Relaxed structures from a DFT study of a stack of MoS2, MoS2 and WS2 (bottom to top) in AbA CaC BcB stacking; sites lettered from the bottom, anions in capitals, strained to a common lattice

They can include metastable forms, forms that only their symmetry keeps from distorting, and reference structures, such as a clean host or a free molecule. Many lattices were held, and may come from another functional.

A free-standing sheet (2 Mo, 6 S and 1 W atoms), relaxed in r2SCAN+rVV10:
9
Lattice="2.747 -1.586 0 2.747 1.586 0 0 0 30" pbc="T T F"
S 0 0 7.211
Mo 1.831 0 8.769
S 0 0 10.327
S 3.663 0 13.43
Mo 0 0 14.989
S 3.663 0 16.546
S 1.831 0 19.663
W 3.663 0 21.229
S 1.831 0 22.794

A free-standing sheet (2 Mo, 6 S and 1 W atoms), relaxed in rev-vdW-DF2:
9
Lattice="2.7415 -1.5828 0 2.7415 1.5828 0 0 0 30" pbc="T T F"
S 0 0 7.256
Mo 1.828 0 8.826
S 0 0 10.397
S 3.655 0 13.414
Mo 0 0 14.986
S 3.655 0 16.556
S 1.828 0 19.589
W 3.655 0 21.17
S 1.828 0 22.75

A free-standing sheet (2 Mo, 6 S and 1 W atoms), relaxed in optB86b-vdW:
9
Lattice="2.7398 -1.5818 0 2.7398 1.5818 0 0 0 30" pbc="T T F"
S 0 0 7.235
Mo 1.827 0 8.806
S 0 0 10.377
S 3.653 0 13.413
Mo 0 0 14.986
S 3.653 0 16.556
S 1.827 0 19.607
W 3.653 0 21.189
S 1.827 0 22.77

A free-standing sheet (2 Mo, 6 S and 1 W atoms), relaxed in LDA:
9
Lattice="2.7055 -1.562 0 2.7055 1.562 0 0 0 30" pbc="T T F"
S 0 0 7.42
Mo 1.804 0 8.976
S 0 0 10.533
S 3.607 0 13.423
Mo 0 0 14.981
S 3.607 0 16.537
S 1.804 0 19.451
W 3.607 0 21.02
S 1.804 0 22.587
